Relaxed crystal structures

LiHf3N4 (Pm-3m), relaxed in r2SCAN:
{"group": "Pm-3m", "cell": {"a": 4.447}, "sites": [["Li", "1a", 0, 0, 0], ["Hf", "3c", 0, 0.5, 0.5], ["N", "1b", 0.5, 0.5, 0.5], ["N", "3d", 0.5, 0, 0]]}

Sc3HfN4 (I4/mmm), relaxed in r2SCAN:
{"group": "I4/mmm", "cell": {"a": 4.498, "c": 9.014}, "sites": [["Hf", "2a", 0, 0, 0], ["Sc", "2b", 0, 0, 0.5], ["Sc", "4d", 0, 0.5, 0.25], ["N", "4c", 0, 0.5, 0], ["N", "4e", 0, 0, 0.2457]]}

Sc3HfN4 (P63/mmc), relaxed in r2SCAN:
{"group": "P6_3/mmc", "cell": {"a": 3.165, "c": 21.052}, "sites": [["Sc", "2a", 0, 0, 0], ["Sc", "4f", "1/3", "2/3", 0.6233], ["Hf", "2c", "1/3", "2/3", 0.25], ["N", "4e", 0, 0, 0.186], ["N", "4f", "1/3", "2/3", 0.062]]}
